Relaxed structures from a DFT study of these cases:
- bulk polar (Pca21) Hf0.5Zr0.5O2; ordered alloy, stress-free
- bulk hcp Ru; stress-free
- a shorted capacitor of polar (Pca21) Hf0.5Zr0.5O2 (111) between Ru(0001) electrodes; 4 cation planes thick, ordered alloy, hcp Ru strained to fit the film, abrupt single-domain model

They can include metastable forms, forms that only their symmetry keeps from distorting, and reference structures, such as a clean host or a free molecule. Many lattices were held, and may come from another functional. Learned potentials proposed many of the starting structures, and made any amorphous part.

A periodic stack of film and electrode (8 Hf, 32 O, 42 Ru and 8 Zr atoms), relaxed in r2SCAN+rVV10 with its third lattice vector free:
90
Lattice="-3.4862 6.227 0 -7.2698 0 0 1.3775 -2.8198 24.9529" pbc="T T T"
Hf -8.96 3.23 0.172
O -3.524 2.004 0.498
O -9.047 5.387 0.926
O -6.948 2.954 0.972
O -0.659 0.406 1.714
O -4.591 3.781 1.928
O -3.33 -0.001 2.067
O -1.871 3.207 2.274
O -5.484 1.185 2.737
Hf -3.568 2.044 2.759
Zr -7.296 2.096 2.903
Zr -8.681 5.292 2.996
Hf -5.176 5.358 3.091
O -6.94 4.115 3.509
O -1.783 1.212 3.823
O -3.229 5.135 3.893
O -4.142 2.558 4.633
O -4.552 -0.316 4.907
O -6.834 2.089 5.061
O -5.346 5.342 5.233
O -8.972 3.303 5.641
Hf -7.028 4.148 5.707
Zr -3.527 4.201 5.832
Zr -1.401 1.165 5.936
Hf -5.155 1.246 6.065
O -6.893 -0.007 6.491
O -5.29 3.336 6.774
O -3.209 1.132 6.867
O -7.717 4.809 7.462
O -7.957 1.814 7.857
O -3.105 4.184 7.977
O -5.324 1.275 8.25
O -1.656 -0.691 8.481
Hf -7.029 0.046 8.674
Zr -3.529 0.043 8.816
Zr -4.851 3.305 8.874
Hf -8.673 3.373 8.895
O -3.041 2.129 9.466
O -6.75 3.704 9.547
O -5.345 -0.837 9.603
Ru -2.432 2.424 11.521
Ru -5.534 -0.988 11.626
Ru -7.597 0.711 11.593
Ru -6.903 3.4 11.578
Ru -4.373 4.337 11.624
Ru -2.865 -0.15 11.679
Ru -4.954 1.62 11.651
Ru -8.544 3.673 13.601
Ru 0.173 -0.744 13.673
Ru -4.452 0.127 13.678
Ru -1.839 1.024 13.678
Ru -6.509 1.899 13.651
Ru -3.877 2.806 13.653
Ru -5.906 4.562 13.677
Ru -2.323 2.517 15.749
Ru -7.001 3.388 15.747
Ru -5.53 -1.066 15.751
Ru -2.905 -0.165 15.767
Ru -7.565 0.733 15.765
Ru -4.951 1.623 15.759
Ru -4.356 4.284 15.762
Ru -2.418 -1.658 17.885
Ru 0.171 -0.765 17.899
Ru -4.474 0.117 17.878
Ru -1.847 1.022 17.908
Ru -6.51 1.892 17.897
Ru -3.869 2.796 17.911
Ru -8.542 3.672 17.896
Ru -0.887 -1.959 20.029
Ru -5.544 -1.053 19.979
Ru -2.918 -0.164 19.972
Ru -7.589 0.708 20.031
Ru -4.928 1.603 20.001
Ru -6.967 3.401 19.974
Ru -2.332 2.505 20.059
Ru -4.95 -2.454 22.018
Ru -2.42 -1.677 21.999
Ru 0.19 -0.829 22.042
Ru -4.44 0.122 21.97
Ru -6.477 1.876 21.979
Ru -1.9 1.003 22.09
Ru -3.954 2.757 22.124
O -6.447 1.629 23.942
O -4.278 -1.75 24.134
O 0.291 -1.195 24.087
O -1.92 1.367 24.194
O -4.096 2.521 24.486
Hf -2.166 3.37 24.82
Zr -3.826 0.365 24.871
Zr -5.976 3.387 24.895
